Relaxed structures from a DFT study of F at the Σ5 (210)[001] symmetric tilt grain boundary in bcc Mo

They can include metastable forms and reference structures, such as a clean host or a free molecule. Learned potentials proposed many of the starting structures, and made any amorphous part.

A periodic cell (1 F and 146 Mo atoms), relaxed in r2SCAN with the first 21 atoms held:
147
Lattice="12.6031 0 0 0 7.0453 0 0 0 26.1918" pbc="T T T"
Mo 9.452 1.679 0
Mo 4.401 1.765 0.131
Mo 6.965 1.769 0.29
Mo 2.405 4.184 1.033
Mo 5.536 4.225 1.046
Mo 8.645 4.182 1.039
Mo 11.814 4.15 1.012
Mo 0.781 6.439 1.406
Mo 10.29 6.401 1.434
Mo 7.126 6.347 1.508
Mo 3.927 6.376 1.476
Mo 11.779 6.347 24.684
Mo 2.375 6.376 24.716
Mo 5.52 6.439 24.786
Mo 8.614 6.401 24.758
Mo 0.765 4.225 25.146
Mo 3.897 4.184 25.158
Mo 7.091 4.15 25.18
Mo 10.26 4.182 25.152
Mo 11.94 1.769 25.902
Mo 1.901 1.765 26.061
Mo 11.817 1.425 2.271
Mo 2.429 1.414 2.366
Mo 8.66 1.399 2.448
Mo 5.531 1.389 2.477
Mo 0.816 3.533 3.023
Mo 10.241 3.533 3.036
Mo 3.977 3.542 3.066
Mo 7.093 3.535 3.085
Mo 2.379 5.674 3.687
Mo 5.529 5.664 3.737
Mo 8.681 5.663 3.71
Mo 11.835 5.674 3.654
Mo 0.803 0.704 4.393
Mo 3.948 0.708 4.441
Mo 10.265 0.699 4.411
Mo 7.103 0.707 4.458
Mo 2.377 2.848 5.13
Mo 11.83 2.84 5.098
Mo 5.525 2.848 5.184
Mo 8.677 2.846 5.159
Mo 10.255 4.95 5.808
Mo 0.804 4.95 5.799
Mo 3.951 4.958 5.838
Mo 7.103 4.958 5.851
Mo 2.374 0.017 6.516
Mo 8.68 0.015 6.536
Mo 11.831 0.016 6.493
Mo 5.523 0.015 6.577
Mo 0.799 2.125 7.213
Mo 10.254 2.123 7.223
Mo 3.947 2.13 7.257
Mo 7.101 2.13 7.266
Mo 2.372 4.241 7.919
Mo 8.68 4.241 7.935
Mo 11.829 4.228 7.872
Mo 5.525 4.237 7.97
Mo 0.801 6.371 8.614
Mo 10.248 6.371 8.624
Mo 3.961 6.369 8.672
Mo 7.088 6.37 8.681
Mo 2.362 1.411 9.337
Mo 8.683 1.411 9.349
Mo 11.825 1.418 9.326
Mo 5.521 1.408 9.401
Mo 0.775 3.539 9.99
Mo 10.268 3.537 9.999
Mo 3.933 3.559 10.038
Mo 7.106 3.562 10.046
Mo 11.823 5.673 10.584
Mo 2.326 5.67 10.694
Mo 8.725 5.668 10.716
Mo 5.518 5.618 10.77
Mo 3.747 0.717 11.542
Mo 0.763 0.707 11.59
Mo 7.304 0.719 11.55
Mo 10.277 0.694 11.611
Mo 2.31 2.849 12.024
Mo 8.729 2.847 12.032
Mo 5.516 2.91 12.027
Mo 11.825 2.859 12.052
F 5.53 6.923 12.588
Mo 0.52 5.32 12.861
Mo 10.581 5.308 12.906
Mo 2.958 5.218 13.188
Mo 8.134 5.219 13.217
Mo 5.535 4.976 13.546
Mo 3.962 2.765 14.148
Mo 0.811 2.897 14.119
Mo 10.211 2.883 14.129
Mo 7.069 2.764 14.15
Mo 2.322 0.634 14.539
Mo 11.816 0.608 14.5
Mo 8.7 0.641 14.558
Mo 5.509 0.698 14.822
Mo 0.818 5.634 15.421
Mo 10.188 5.635 15.45
Mo 3.942 5.644 15.575
Mo 7.079 5.644 15.586
Mo 11.806 3.518 16.124
Mo 2.38 3.504 16.153
Mo 5.508 3.499 16.228
Mo 8.631 3.501 16.168
Mo 0.778 1.383 16.773
Mo 10.229 1.381 16.79
Mo 3.936 1.377 16.856
Mo 7.076 1.375 16.865
Mo 2.341 6.344 17.541
Mo 11.806 6.347 17.502
Mo 5.506 6.321 17.613
Mo 8.668 6.34 17.556
Mo 0.774 4.212 18.223
Mo 10.234 4.211 18.236
Mo 3.928 4.2 18.293
Mo 7.084 4.197 18.306
Mo 2.344 2.104 18.941
Mo 11.801 2.107 18.909
Mo 5.504 2.093 18.992
Mo 8.66 2.1 18.957
Mo 0.772 7.042 19.615
Mo 10.227 7.04 19.63
Mo 3.924 7.038 19.681
Mo 7.082 7.036 19.7
Mo 11.802 4.935 20.332
Mo 2.348 4.937 20.361
Mo 5.505 4.924 20.407
Mo 8.657 4.931 20.377
Mo 0.77 2.83 21.003
Mo 10.225 2.828 21.021
Mo 3.921 2.826 21.073
Mo 7.078 2.824 21.098
Mo 11.8 0.691 21.728
Mo 2.352 0.69 21.758
Mo 5.502 0.687 21.802
Mo 8.643 0.686 21.778
Mo 0.774 5.65 22.451
Mo 3.924 5.657 22.506
Mo 7.075 5.663 22.538
Mo 10.225 5.652 22.469
Mo 2.328 3.529 23.131
Mo 11.813 3.526 23.106
Mo 5.492 3.518 23.176
Mo 8.666 3.523 23.154
Mo 0.766 1.383 23.712
Mo 10.243 1.392 23.741
Mo 3.871 1.401 23.828
Mo 7.084 1.417 23.921

A periodic cell (1 F and 146 Mo atoms), relaxed in r2SCAN with the first 21 atoms held:
147
Lattice="12.6031 0 0 0 7.0453 0 0 0 26.1918" pbc="T T T"
Mo 9.452 1.679 0
Mo 4.401 1.765 0.131
Mo 6.965 1.769 0.29
Mo 2.405 4.184 1.033
Mo 5.536 4.225 1.046
Mo 8.645 4.182 1.039
Mo 11.814 4.15 1.012
Mo 0.781 6.439 1.406
Mo 10.29 6.401 1.434
Mo 7.126 6.347 1.508
Mo 3.927 6.376 1.476
Mo 11.779 6.347 24.684
Mo 2.375 6.376 24.716
Mo 5.52 6.439 24.786
Mo 8.614 6.401 24.758
Mo 0.765 4.225 25.146
Mo 3.897 4.184 25.158
Mo 7.091 4.15 25.18
Mo 10.26 4.182 25.152
Mo 11.94 1.769 25.902
Mo 1.901 1.765 26.061
Mo 11.813 1.426 2.275
Mo 2.426 1.413 2.361
Mo 8.662 1.397 2.447
Mo 5.533 1.394 2.479
Mo 0.808 3.533 3.022
Mo 10.239 3.537 3.043
Mo 3.977 3.541 3.061
Mo 7.097 3.536 3.086
Mo 2.374 5.672 3.685
Mo 5.53 5.665 3.727
Mo 8.682 5.665 3.722
Mo 11.829 5.677 3.655
Mo 0.796 0.705 4.392
Mo 3.946 0.705 4.432
Mo 10.261 0.705 4.421
Mo 7.107 0.707 4.459
Mo 2.372 2.843 5.119
Mo 11.824 2.847 5.106
Mo 8.679 2.844 5.167
Mo 5.529 2.853 5.179
Mo 0.795 4.952 5.798
Mo 3.951 4.958 5.825
Mo 10.253 4.953 5.822
Mo 7.106 4.96 5.854
Mo 2.37 0.018 6.511
Mo 11.822 0.018 6.495
Mo 5.527 0.019 6.551
Mo 8.682 0.014 6.568
Mo 0.793 2.125 7.211
Mo 3.945 2.128 7.235
Mo 10.251 2.128 7.245
Mo 7.101 2.132 7.267
Mo 2.368 4.23 7.882
Mo 11.825 4.241 7.902
Mo 5.523 4.244 7.952
Mo 8.676 4.236 7.961
Mo 0.789 6.373 8.612
Mo 3.949 6.375 8.637
Mo 7.11 6.373 8.688
Mo 10.234 6.368 8.658
Mo 2.365 1.42 9.335
Mo 11.828 1.414 9.323
Mo 5.511 1.413 9.363
Mo 8.672 1.409 9.395
Mo 0.803 3.543 9.986
Mo 3.916 3.539 10.011
Mo 10.26 3.557 10.026
Mo 7.089 3.565 10.051
Mo 2.367 5.673 10.588
Mo 5.459 5.665 10.746
Mo 11.857 5.676 10.669
Mo 8.698 5.62 10.759
Mo 10.426 0.711 11.531
Mo 0.821 0.715 11.578
Mo 3.912 0.69 11.635
Mo 6.861 0.727 11.561
Mo 11.867 2.838 12.022
Mo 5.452 2.863 12.038
Mo 8.684 2.907 12.024
Mo 2.35 2.868 12.054
F 8.619 6.92 12.58
Mo 0.963 5.304 12.819
Mo 3.497 5.342 12.962
Mo 11.134 5.21 13.148
Mo 5.949 5.232 13.261
Mo 8.572 4.97 13.533
Mo 10.202 2.76 14.145
Mo 0.762 2.896 14.116
Mo 3.959 2.891 14.135
Mo 7.091 2.771 14.151
Mo 2.336 0.616 14.506
Mo 11.842 0.619 14.523
Mo 5.459 0.658 14.574
Mo 8.657 0.696 14.816
Mo 0.762 5.626 15.393
Mo 3.977 5.644 15.487
Mo 10.217 5.635 15.556
Mo 7.078 5.654 15.596
Mo 2.357 3.517 16.131
Mo 11.782 3.505 16.143
Mo 5.525 3.502 16.18
Mo 8.643 3.5 16.221
Mo 0.775 1.376 16.768
Mo 3.926 1.385 16.804
Mo 10.22 1.371 16.843
Mo 7.079 1.38 16.867
Mo 2.353 6.348 17.511
Mo 11.818 6.343 17.529
Mo 5.491 6.342 17.569
Mo 8.652 6.322 17.606
Mo 0.784 4.212 18.216
Mo 3.924 4.211 18.257
Mo 7.071 4.199 18.311
Mo 10.232 4.199 18.275
Mo 2.352 2.109 18.916
Mo 11.811 2.103 18.933
Mo 5.49 2.101 18.966
Mo 8.648 2.093 18.984
Mo 0.783 7.041 19.613
Mo 3.923 7.042 19.65
Mo 7.065 7.037 19.701
Mo 10.227 7.035 19.663
Mo 2.353 4.935 20.345
Mo 11.808 4.937 20.346
Mo 5.495 4.93 20.39
Mo 8.648 4.925 20.396
Mo 0.776 2.831 21
Mo 10.226 2.826 21.045
Mo 3.92 2.827 21.051
Mo 7.064 2.824 21.099
Mo 2.354 0.693 21.744
Mo 11.803 0.688 21.739
Mo 5.495 0.689 21.797
Mo 8.636 0.683 21.786
Mo 10.225 5.649 22.483
Mo 0.776 5.65 22.451
Mo 3.922 5.659 22.49
Mo 7.067 5.663 22.539
Mo 2.329 3.533 23.126
Mo 11.816 3.522 23.11
Mo 5.489 3.522 23.169
Mo 8.664 3.519 23.162
Mo 0.77 1.383 23.711
Mo 10.243 1.39 23.747
Mo 3.87 1.403 23.823
Mo 7.08 1.417 23.922

A periodic cell (1 F and 145 Mo atoms), relaxed in r2SCAN with the first 21 atoms held:
146
Lattice="12.6031 0 0 0 7.0453 0 0 0 26.1918" pbc="T T T"
Mo 9.452 1.679 0
Mo 4.401 1.765 0.131
Mo 6.965 1.769 0.29
Mo 2.405 4.184 1.033
Mo 5.536 4.225 1.046
Mo 8.645 4.182 1.039
Mo 11.814 4.15 1.012
Mo 0.781 6.439 1.406
Mo 10.29 6.401 1.434
Mo 7.126 6.347 1.508
Mo 3.927 6.376 1.476
Mo 11.779 6.347 24.684
Mo 2.375 6.376 24.716
Mo 5.52 6.439 24.786
Mo 8.614 6.401 24.758
Mo 0.765 4.225 25.146
Mo 3.897 4.184 25.158
Mo 7.091 4.15 25.18
Mo 10.26 4.182 25.152
Mo 11.94 1.769 25.902
Mo 1.901 1.765 26.061
Mo 11.845 1.417 2.282
Mo 2.447 1.403 2.377
Mo 5.553 1.383 2.487
Mo 8.687 1.39 2.454
Mo 0.837 3.522 3.039
Mo 10.27 3.522 3.049
Mo 3.998 3.53 3.076
Mo 7.121 3.52 3.09
Mo 5.566 5.646 3.748
Mo 8.723 5.647 3.726
Mo 2.415 5.656 3.714
Mo 11.876 5.66 3.678
Mo 0.844 0.683 4.417
Mo 10.31 0.68 4.429
Mo 3.986 0.684 4.454
Mo 7.148 0.683 4.467
Mo 11.884 2.817 5.127
Mo 2.427 2.821 5.157
Mo 5.577 2.826 5.2
Mo 8.735 2.824 5.176
Mo 0.859 4.921 5.833
Mo 10.316 4.924 5.84
Mo 4.006 4.93 5.861
Mo 7.162 4.93 5.863
Mo 11.902 7.028 6.533
Mo 2.438 7.029 6.566
Mo 5.589 7.033 6.585
Mo 8.75 7.031 6.562
Mo 0.871 2.083 7.255
Mo 4.019 2.088 7.276
Mo 7.173 2.091 7.278
Mo 10.329 2.084 7.254
Mo 11.917 4.197 7.933
Mo 2.461 4.197 7.963
Mo 5.614 4.202 7.98
Mo 8.768 4.2 7.96
Mo 0.882 6.321 8.688
Mo 4.033 6.333 8.697
Mo 7.19 6.336 8.688
Mo 10.345 6.327 8.682
Mo 11.915 1.349 9.376
Mo 2.461 1.353 9.424
Mo 5.611 1.364 9.421
Mo 8.767 1.361 9.4
Mo 0.886 3.497 10.03
Mo 4.053 3.491 10.05
Mo 7.207 3.502 10.047
Mo 10.352 3.504 10.026
Mo 8.843 5.623 10.745
Mo 11.992 5.585 10.704
Mo 2.616 5.62 10.789
Mo 5.709 5.632 10.773
Mo 0.867 0.694 11.61
Mo 10.241 0.681 11.603
Mo 3.998 0.639 11.702
Mo 7.104 0.643 11.679
Mo 11.874 2.717 12.033
Mo 8.733 2.816 12.052
Mo 2.395 2.894 12.067
Mo 5.585 2.878 12.065
F 0.11 5.985 12.789
Mo 10.586 5.057 12.886
Mo 7.824 5.25 13.089
Mo 5.034 5.27 13.202
Mo 2.246 5.215 13.357
Mo 0.712 2.868 14.129
Mo 3.858 2.857 14.14
Mo 6.983 2.88 14.14
Mo 10.136 2.862 14.136
Mo 8.561 0.677 14.539
Mo 2.297 0.744 14.605
Mo 5.453 0.687 14.564
Mo 11.693 0.706 14.605
Mo 10.032 5.678 15.357
Mo 0.642 5.687 15.46
Mo 3.798 5.686 15.474
Mo 6.917 5.677 15.459
Mo 8.532 3.543 16.148
Mo 2.254 3.563 16.15
Mo 11.708 3.571 16.115
Mo 5.393 3.551 16.16
Mo 0.681 1.43 16.788
Mo 3.839 1.415 16.815
Mo 6.991 1.407 16.811
Mo 10.14 1.394 16.773
Mo 2.258 6.378 17.502
Mo 5.417 6.371 17.532
Mo 8.572 6.372 17.508
Mo 11.719 6.37 17.489
Mo 0.69 4.245 18.222
Mo 3.844 4.244 18.249
Mo 10.139 4.244 18.206
Mo 6.99 4.24 18.252
Mo 2.281 2.127 18.925
Mo 5.43 2.13 18.94
Mo 8.573 2.127 18.927
Mo 11.727 2.131 18.905
Mo 0.705 0.022 19.61
Mo 3.866 0.021 19.649
Mo 10.15 0.019 19.614
Mo 7.007 0.021 19.654
Mo 2.295 4.963 20.336
Mo 8.591 4.956 20.347
Mo 11.739 4.961 20.325
Mo 5.447 4.953 20.366
Mo 0.719 2.852 20.997
Mo 3.874 2.85 21.043
Mo 10.167 2.851 21.007
Mo 7.022 2.848 21.062
Mo 2.313 0.71 21.744
Mo 11.754 0.708 21.723
Mo 5.459 0.709 21.774
Mo 8.596 0.707 21.758
Mo 0.736 5.666 22.447
Mo 3.889 5.674 22.489
Mo 7.033 5.683 22.515
Mo 10.182 5.669 22.46
Mo 2.304 3.546 23.119
Mo 8.639 3.542 23.135
Mo 11.786 3.538 23.098
Mo 5.468 3.538 23.153
Mo 0.745 1.394 23.706
Mo 10.217 1.405 23.734
Mo 3.85 1.415 23.815
Mo 7.06 1.431 23.912

A periodic cell (1 F and 145 Mo atoms), relaxed in r2SCAN with the first 21 atoms held:
146
Lattice="12.6031 0 0 0 7.0453 0 0 0 26.1918" pbc="T T T"
Mo 9.452 1.679 0
Mo 4.401 1.765 0.131
Mo 6.965 1.769 0.29
Mo 2.405 4.184 1.033
Mo 5.536 4.225 1.046
Mo 8.645 4.182 1.039
Mo 11.814 4.15 1.012
Mo 0.781 6.439 1.406
Mo 10.29 6.401 1.434
Mo 7.126 6.347 1.508
Mo 3.927 6.376 1.476
Mo 11.779 6.347 24.684
Mo 2.375 6.376 24.716
Mo 5.52 6.439 24.786
Mo 8.614 6.401 24.758
Mo 0.765 4.225 25.146
Mo 3.897 4.184 25.158
Mo 7.091 4.15 25.18
Mo 10.26 4.182 25.152
Mo 11.94 1.769 25.902
Mo 1.901 1.765 26.061
Mo 11.792 1.416 2.286
Mo 2.401 1.404 2.372
Mo 5.509 1.382 2.486
Mo 8.64 1.387 2.459
Mo 0.785 3.521 3.035
Mo 10.217 3.522 3.05
Mo 3.948 3.527 3.071
Mo 7.071 3.521 3.092
Mo 5.49 5.646 3.748
Mo 8.645 5.644 3.735
Mo 2.336 5.656 3.705
Mo 11.794 5.657 3.682
Mo 0.754 0.684 4.413
Mo 10.222 0.678 4.435
Mo 3.902 0.684 4.451
Mo 7.064 0.682 4.469
Mo 2.319 2.823 5.147
Mo 11.775 2.816 5.129
Mo 5.472 2.824 5.199
Mo 8.625 2.818 5.183
Mo 0.741 4.925 5.833
Mo 10.198 4.921 5.842
Mo 3.889 4.928 5.851
Mo 7.045 4.929 5.87
Mo 2.302 7.032 6.546
Mo 11.758 7.027 6.537
Mo 5.454 7.031 6.584
Mo 8.614 7.026 6.583
Mo 0.722 2.085 7.247
Mo 3.87 2.091 7.269
Mo 7.025 2.085 7.281
Mo 10.18 2.083 7.263
Mo 2.282 4.197 7.948
Mo 11.738 4.196 7.934
Mo 5.433 4.199 7.98
Mo 8.588 4.194 7.975
Mo 0.703 6.328 8.675
Mo 3.855 6.333 8.681
Mo 7.011 6.331 8.703
Mo 10.163 6.322 8.695
Mo 11.732 1.349 9.378
Mo 2.276 1.358 9.39
Mo 5.428 1.361 9.42
Mo 8.58 1.352 9.434
Mo 0.685 3.505 10.022
Mo 3.83 3.498 10.042
Mo 10.151 3.497 10.036
Mo 6.985 3.49 10.055
Mo 2.201 5.622 10.736
Mo 11.655 5.585 10.704
Mo 5.332 5.628 10.771
Mo 8.429 5.616 10.796
Mo 0.791 0.684 11.594
Mo 10.167 0.693 11.615
Mo 3.929 0.641 11.672
Mo 7.036 0.633 11.704
Mo 11.761 2.722 12.037
Mo 2.299 2.819 12.048
Mo 5.443 2.875 12.066
Mo 8.635 2.889 12.074
F 10.924 5.985 12.783
Mo 0.47 5.074 12.877
Mo 3.214 5.259 13.083
Mo 5.996 5.269 13.204
Mo 8.781 5.211 13.366
Mo 0.878 2.865 14.13
Mo 4.035 2.881 14.135
Mo 7.16 2.853 14.141
Mo 10.306 2.857 14.135
Mo 2.451 0.673 14.529
Mo 5.561 0.684 14.566
Mo 8.718 0.738 14.609
Mo 11.924 0.704 14.605
Mo 0.983 5.675 15.36
Mo 4.098 5.676 15.46
Mo 7.216 5.684 15.478
Mo 10.37 5.684 15.468
Mo 2.477 3.542 16.139
Mo 11.901 3.568 16.116
Mo 5.617 3.547 16.159
Mo 8.751 3.557 16.157
Mo 0.863 1.395 16.766
Mo 4.017 1.408 16.806
Mo 7.169 1.413 16.821
Mo 10.321 1.425 16.796
Mo 2.435 6.371 17.501
Mo 5.595 6.369 17.534
Mo 8.748 6.373 17.512
Mo 11.891 6.368 17.492
Mo 0.867 4.242 18.198
Mo 4.02 4.241 18.244
Mo 10.315 4.242 18.229
Mo 7.166 4.242 18.259
Mo 2.43 2.126 18.917
Mo 5.576 2.127 18.939
Mo 8.721 2.123 18.935
Mo 11.874 2.128 18.905
Mo 0.847 0.019 19.604
Mo 4 0.019 19.64
Mo 10.291 0.018 19.621
Mo 7.14 0.019 19.667
Mo 2.412 4.959 20.336
Mo 8.708 4.956 20.35
Mo 11.862 4.958 20.326
Mo 5.56 4.95 20.369
Mo 3.977 2.847 21.04
Mo 10.274 2.849 21.014
Mo 0.826 2.853 20.99
Mo 7.123 2.849 21.066
Mo 2.398 0.707 21.741
Mo 11.841 0.707 21.722
Mo 5.543 0.706 21.776
Mo 8.681 0.705 21.762
Mo 0.813 5.666 22.446
Mo 3.966 5.676 22.485
Mo 7.111 5.677 22.519
Mo 10.26 5.666 22.462
Mo 2.355 3.546 23.115
Mo 8.69 3.54 23.14
Mo 11.839 3.537 23.099
Mo 5.517 3.535 23.155
Mo 0.792 1.397 23.704
Mo 10.265 1.402 23.735
Mo 3.895 1.415 23.818
Mo 7.106 1.427 23.909

A periodic cell (1 F and 146 Mo atoms), relaxed in r2SCAN with the first 21 atoms held:
147
Lattice="12.6031 0 0 0 7.0453 0 0 0 26.1918" pbc="T T T"
Mo 9.452 1.679 0
Mo 4.401 1.765 0.131
Mo 6.965 1.769 0.29
Mo 2.405 4.184 1.033
Mo 5.536 4.225 1.046
Mo 8.645 4.182 1.039
Mo 11.814 4.15 1.012
Mo 0.781 6.439 1.406
Mo 10.29 6.401 1.434
Mo 7.126 6.347 1.508
Mo 3.927 6.376 1.476
Mo 11.779 6.347 24.684
Mo 2.375 6.376 24.716
Mo 5.52 6.439 24.786
Mo 8.614 6.401 24.758
Mo 0.765 4.225 25.146
Mo 3.897 4.184 25.158
Mo 7.091 4.15 25.18
Mo 10.26 4.182 25.152
Mo 11.94 1.769 25.902
Mo 1.901 1.765 26.061
Mo 11.823 1.417 2.27
Mo 2.435 1.407 2.363
Mo 8.666 1.389 2.445
Mo 5.537 1.383 2.478
Mo 0.818 3.523 3.019
Mo 10.246 3.521 3.03
Mo 3.984 3.531 3.064
Mo 7.1 3.524 3.083
Mo 11.843 5.663 3.649
Mo 2.389 5.661 3.69
Mo 5.537 5.652 3.735
Mo 8.689 5.651 3.714
Mo 0.812 0.691 4.39
Mo 3.958 0.692 4.441
Mo 10.274 0.686 4.41
Mo 7.112 0.69 4.457
Mo 2.391 2.828 5.128
Mo 11.842 2.826 5.091
Mo 5.538 2.833 5.187
Mo 8.688 2.825 5.156
Mo 0.819 4.933 5.794
Mo 3.967 4.938 5.836
Mo 7.116 4.937 5.848
Mo 10.269 4.928 5.798
Mo 2.395 0 6.519
Mo 8.692 7.037 6.542
Mo 11.847 7.043 6.482
Mo 5.537 7.043 6.572
Mo 0.819 2.104 7.209
Mo 10.271 2.099 7.223
Mo 3.961 2.108 7.255
Mo 7.112 2.106 7.266
Mo 2.394 4.21 7.905
Mo 8.694 4.207 7.929
Mo 11.851 4.209 7.867
Mo 5.54 4.209 7.973
Mo 0.83 6.348 8.603
Mo 10.274 6.332 8.6
Mo 3.97 6.342 8.66
Mo 7.118 6.333 8.665
Mo 11.86 1.387 9.304
Mo 2.395 1.396 9.361
Mo 5.536 1.364 9.411
Mo 8.696 1.369 9.362
Mo 0.801 3.507 9.991
Mo 3.949 3.497 10.043
Mo 10.283 3.501 10.007
Mo 7.128 3.505 10.063
Mo 2.362 5.639 10.637
Mo 11.87 5.647 10.572
Mo 8.771 5.61 10.655
Mo 5.503 5.595 10.809
Mo 10.483 0.624 11.458
Mo 6.874 0.578 11.568
Mo 0.887 0.694 11.612
Mo 3.968 0.632 11.694
Mo 11.841 2.833 12.043
Mo 8.721 2.877 12.01
Mo 2.34 2.905 12.065
Mo 5.52 2.895 12.096
F 8.691 0.826 12.689
Mo 0.559 5.311 12.831
Mo 10.595 5.242 12.908
Mo 3.045 5.408 13.12
Mo 8.075 5.12 13.17
Mo 5.544 5.298 13.404
Mo 0.792 2.907 14.118
Mo 3.936 2.88 14.143
Mo 7.024 2.873 14.205
Mo 10.22 2.907 14.183
Mo 11.807 0.614 14.521
Mo 2.296 0.681 14.536
Mo 5.455 0.716 14.638
Mo 8.646 0.68 14.853
Mo 0.779 5.647 15.4
Mo 10.146 5.665 15.443
Mo 3.906 5.678 15.568
Mo 7.037 5.694 15.59
Mo 11.777 3.546 16.134
Mo 2.345 3.537 16.154
Mo 5.48 3.546 16.207
Mo 8.608 3.55 16.202
Mo 0.745 1.4 16.784
Mo 3.901 1.414 16.84
Mo 10.196 1.4 16.829
Mo 7.055 1.415 16.889
Mo 2.318 6.373 17.532
Mo 11.783 6.367 17.515
Mo 5.477 6.369 17.588
Mo 8.636 6.351 17.608
Mo 0.758 4.234 18.225
Mo 3.9 4.235 18.291
Mo 7.053 4.231 18.317
Mo 10.211 4.231 18.252
Mo 2.331 2.127 18.934
Mo 11.791 2.129 18.929
Mo 5.476 2.124 18.981
Mo 8.631 2.124 18.975
Mo 0.756 0.016 19.621
Mo 10.208 0.014 19.647
Mo 3.903 0.017 19.674
Mo 7.056 0.014 19.707
Mo 11.787 4.957 20.343
Mo 5.483 4.949 20.4
Mo 8.635 4.943 20.397
Mo 2.332 4.954 20.355
Mo 0.757 2.846 21.004
Mo 10.211 2.844 21.036
Mo 3.905 2.843 21.066
Mo 7.055 2.841 21.102
Mo 11.79 0.703 21.738
Mo 2.341 0.704 21.751
Mo 5.485 0.702 21.804
Mo 8.628 0.701 21.784
Mo 0.763 5.661 22.455
Mo 3.913 5.67 22.503
Mo 7.06 5.676 22.542
Mo 10.213 5.664 22.479
Mo 2.321 3.54 23.129
Mo 11.807 3.534 23.107
Mo 5.485 3.531 23.172
Mo 8.659 3.531 23.16
Mo 0.761 1.39 23.712
Mo 10.237 1.398 23.746
Mo 3.863 1.411 23.826
Mo 7.078 1.425 23.924

A periodic cell (1 F and 145 Mo atoms), relaxed in r2SCAN with the first 21 atoms held:
146
Lattice="12.6031 0 0 0 7.0453 0 0 0 26.1918" pbc="T T T"
Mo 9.452 1.679 0
Mo 4.401 1.765 0.131
Mo 6.965 1.769 0.29
Mo 2.405 4.184 1.033
Mo 5.536 4.225 1.046
Mo 8.645 4.182 1.039
Mo 11.814 4.15 1.012
Mo 0.781 6.439 1.406
Mo 10.29 6.401 1.434
Mo 7.126 6.347 1.508
Mo 3.927 6.376 1.476
Mo 11.779 6.347 24.684
Mo 2.375 6.376 24.716
Mo 5.52 6.439 24.786
Mo 8.614 6.401 24.758
Mo 0.765 4.225 25.146
Mo 3.897 4.184 25.158
Mo 7.091 4.15 25.18
Mo 10.26 4.182 25.152
Mo 11.94 1.769 25.902
Mo 1.901 1.765 26.061
Mo 11.839 1.43 2.281
Mo 2.441 1.418 2.378
Mo 5.547 1.397 2.487
Mo 8.682 1.404 2.455
Mo 0.83 3.544 3.045
Mo 3.99 3.547 3.075
Mo 7.114 3.538 3.089
Mo 10.264 3.542 3.052
Mo 2.402 5.679 3.711
Mo 5.554 5.667 3.743
Mo 8.715 5.668 3.726
Mo 11.865 5.684 3.679
Mo 0.831 0.711 4.419
Mo 10.299 0.708 4.432
Mo 3.972 0.712 4.453
Mo 7.136 0.709 4.464
Mo 11.87 2.853 5.134
Mo 2.41 2.856 5.16
Mo 5.56 2.856 5.193
Mo 8.721 2.852 5.175
Mo 0.843 4.96 5.836
Mo 10.303 4.96 5.837
Mo 3.987 4.962 5.854
Mo 7.146 4.963 5.859
Mo 11.887 0.028 6.539
Mo 2.417 0.025 6.565
Mo 5.569 0.024 6.575
Mo 8.737 0.024 6.562
Mo 0.85 2.129 7.258
Mo 3.998 2.132 7.278
Mo 7.154 2.132 7.275
Mo 10.312 2.133 7.261
Mo 2.437 4.244 7.969
Mo 5.587 4.245 7.965
Mo 8.746 4.248 7.951
Mo 11.893 4.253 7.952
Mo 0.852 6.375 8.692
Mo 3.998 6.377 8.683
Mo 7.163 6.382 8.682
Mo 10.328 6.386 8.671
Mo 2.436 1.404 9.417
Mo 5.582 1.416 9.399
Mo 8.742 1.43 9.389
Mo 11.894 1.419 9.396
Mo 0.883 3.545 10.023
Mo 7.181 3.557 10.05
Mo 10.319 3.569 10.038
Mo 4.033 3.547 10.06
Mo 5.633 5.684 10.718
Mo 8.771 5.701 10.698
Mo 2.515 5.667 10.812
Mo 11.96 5.701 10.763
Mo 0.883 0.729 11.617
Mo 7.129 0.71 11.64
Mo 10.326 0.757 11.604
Mo 3.992 0.671 11.664
Mo 2.417 2.914 12.071
Mo 5.593 2.88 12.069
Mo 8.719 2.874 12.072
Mo 11.891 2.876 12.061
F 12.287 4.982 12.795
Mo 10.131 5.273 12.826
Mo 7.42 5.293 12.957
Mo 4.772 5.287 13.121
Mo 2.149 5.224 13.361
Mo 3.881 2.829 14.141
Mo 10.211 2.788 14.142
Mo 7.039 2.885 14.134
Mo 0.775 2.731 14.156
Mo 8.628 0.601 14.483
Mo 11.72 0.629 14.518
Mo 2.32 0.679 14.537
Mo 5.499 0.651 14.542
Mo 6.933 5.622 15.438
Mo 10.112 5.596 15.366
Mo 0.645 5.626 15.467
Mo 3.812 5.628 15.489
Mo 11.741 3.477 16.138
Mo 2.276 3.499 16.161
Mo 5.419 3.495 16.161
Mo 8.577 3.477 16.152
Mo 10.159 1.33 16.772
Mo 0.709 1.355 16.796
Mo 3.868 1.361 16.809
Mo 7.015 1.355 16.789
Mo 2.278 6.327 17.497
Mo 5.442 6.327 17.526
Mo 8.589 6.322 17.498
Mo 11.736 6.316 17.481
Mo 0.711 4.185 18.231
Mo 3.869 4.193 18.246
Mo 7.014 4.188 18.24
Mo 10.16 4.185 18.214
Mo 2.301 2.079 18.927
Mo 5.452 2.087 18.934
Mo 8.592 2.08 18.927
Mo 11.744 2.075 18.915
Mo 0.723 7.021 19.616
Mo 3.888 7.025 19.647
Mo 7.026 7.025 19.646
Mo 10.167 7.02 19.613
Mo 2.311 4.925 20.335
Mo 8.604 4.92 20.345
Mo 11.754 4.923 20.323
Mo 5.463 4.917 20.361
Mo 0.733 2.817 21.001
Mo 3.888 2.818 21.044
Mo 10.178 2.816 21.009
Mo 7.035 2.815 21.058
Mo 2.324 0.68 21.744
Mo 11.765 0.677 21.725
Mo 5.471 0.681 21.771
Mo 8.606 0.678 21.756
Mo 0.746 5.64 22.448
Mo 10.191 5.644 22.459
Mo 3.899 5.652 22.487
Mo 7.043 5.66 22.51
Mo 2.312 3.525 23.122
Mo 8.645 3.522 23.137
Mo 11.793 3.517 23.101
Mo 5.474 3.519 23.154
Mo 0.752 1.377 23.709
Mo 10.221 1.389 23.735
Mo 3.859 1.399 23.817
Mo 7.067 1.416 23.911
